Relaxed structures: Mo on Ga2AsP(001)

The contact is strained to fit the semiconductor's face, in one or more orientations, and the learned potential PET-MAD chose the terminations. DFT then relaxed each cell, with the semiconductor's middle held.

A periodic cell with two interfaces (As20Ga43Mo64P26), relaxed in r2SCAN:
153
Lattice="-7.8608 3.9307 0 -3.9304 -7.8615 0 4.133 1.0931 36.7637" pbc="T T T"
As -3.93 -5.896 1.39
As -7.861 -1.965 1.39
As -3.93 -1.965 1.39
As -7.861 1.965 1.39
As -3.93 1.965 1.39
Ga -5.896 -5.896 2.83
Ga -9.826 -1.965 2.83
Ga -5.896 -1.965 2.83
Ga -1.965 -1.965 2.83
Ga -5.896 1.965 2.83
P -9.826 -3.931 4.172
P -5.896 -3.931 4.172
P -1.965 -3.931 4.172
P -5.896 0 4.172
P -1.965 0 4.172
Ga -7.861 -3.931 5.513
Ga -3.93 -3.931 5.513
Ga -7.861 0 5.513
Ga -3.93 0 5.513
Ga 0 0 5.513
As -7.833 -1.954 6.946
As -3.964 -1.957 6.935
As -3.86 -5.921 6.972
As -7.833 1.961 7.005
As -3.968 1.958 7.003
Ga -1.994 -1.333 8.211
Ga -1.945 1.163 8.161
Ga -9.732 -2.279 8.428
Ga -5.897 -1.684 8.424
Ga -5.927 1.992 8.601
Ga -8.605 -3.897 10.076
Ga -4.802 -5.719 10.245
P -6.593 0.036 10.194
Ga -3.606 1.174 10.268
P -1.8 -4.836 10.38
P -5.724 -2.923 10.43
P -2.755 -1.808 10.438
P 0.208 -0.798 10.551
Mo -0.748 -2.877 11.41
Mo -4.724 -0.873 11.539
Mo -5.742 2.012 11.491
Mo -2.751 -6.73 11.619
Mo -3.686 -3.748 11.595
Mo -7.641 -1.774 11.576
Mo -6.712 -4.724 11.799
Mo -1.743 0.046 11.769
Mo -4.697 -5.773 13.204
Mo -1.739 -4.775 13.21
Mo -8.654 -3.799 13.191
Mo -5.693 -2.801 13.225
Mo -2.72 -1.846 13.239
Mo 0.222 -0.887 13.224
Mo -6.692 0.133 13.19
Mo -3.751 1.095 13.207
Mo -2.741 -6.765 14.798
Mo -6.672 -4.804 14.839
Mo -3.727 -3.813 14.787
Mo -0.773 -2.826 14.771
Mo -7.656 -1.847 14.792
Mo -4.703 -0.861 14.785
Mo -1.757 0.132 14.835
Mo -5.677 2.085 14.786
Mo -4.699 -5.775 16.342
Mo -1.754 -4.793 16.335
Mo -8.637 -3.81 16.344
Mo -5.688 -2.823 16.331
Mo -6.67 0.116 16.345
Mo -3.722 1.101 16.349
Mo -2.736 -1.847 16.354
Mo 0.211 -0.867 16.357
Mo -2.738 -6.758 17.971
Mo -6.67 -4.796 17.991
Mo -3.725 -3.805 17.98
Mo -0.771 -2.834 17.955
Mo -7.648 -1.851 17.973
Mo -4.703 -0.859 17.969
Mo -1.753 0.111 18
Mo -5.688 2.089 17.99
Mo -4.708 -5.773 19.519
Mo -1.753 -4.791 19.488
Mo -8.628 -3.808 19.54
Mo -5.687 -2.829 19.501
Mo -2.743 -1.848 19.549
Mo -6.667 0.113 19.526
Mo 0.214 -0.869 19.552
Mo -3.723 1.106 19.55
Mo -3.721 -3.804 21.125
Mo -0.762 -2.799 21.076
Mo -7.654 -1.856 21.126
Mo -4.694 -0.846 21.118
Mo 1.183 1.068 21.079
Mo -2.749 3.05 21.13
Mo -1.787 0.112 21.159
Mo -5.655 2.085 21.159
Mo -1.756 -4.791 22.512
Mo -5.682 -2.829 22.588
Mo -0.798 2.032 22.646
Mo -6.646 0.173 22.659
Mo 0.206 -0.862 22.796
Mo -4.718 4.03 22.848
Mo -2.723 -1.819 22.854
Mo -3.723 1.101 23.056
P -0.841 -2.993 23.813
P -4.836 -0.954 23.79
P 1.26 1.266 23.805
P -2.601 3.161 23.791
P -1.697 0.151 24.045
P -5.744 2.058 24.037
Ga -8.009 -3.053 25.338
Ga -3.372 -2.63 25.331
Ga 0.542 -2.819 25.703
Ga -3.719 1.093 25.685
Ga -0.119 1.064 25.708
As -3.756 -4.657 26.872
As -7.624 -1.024 26.874
As -3.717 -0.901 27.078
As 0.209 -0.878 27.141
As -3.731 3.083 27.083
Ga -1.759 -4.805 28.349
Ga -5.726 -0.936 28.446
Ga -1.723 3.119 28.448
Ga -1.777 -0.882 28.543
Ga 2.189 -0.867 28.547
P -1.761 -2.88 29.802
P -5.692 -2.839 29.838
P -5.706 1.054 29.804
P -1.748 1.128 29.802
P 2.167 1.133 29.803
Ga -7.658 -2.838 31.154
Ga -3.728 -2.838 31.154
Ga 0.203 -2.838 31.154
Ga -3.728 1.093 31.154
Ga 0.203 1.093 31.154
As -3.728 -4.803 32.593
As 0.203 -4.803 32.593
As -3.728 -0.872 32.593
As 0.203 -0.872 32.593
As -3.728 3.058 32.593
Ga -1.763 -4.803 34.032
Ga -5.693 -0.872 34.032
Ga -1.763 -0.872 34.032
Ga 2.168 -0.872 34.032
Ga -1.763 3.058 34.032
P -5.693 -2.838 35.374
P -1.763 -2.838 35.374
P -5.693 1.093 35.374
P -1.763 1.093 35.374
P 2.168 1.093 35.374
Ga -7.658 -2.838 36.715
Ga -3.728 -2.838 36.715
Ga 0.203 -2.838 36.715
Ga -3.728 1.093 36.715
Ga 0.203 1.093 36.715
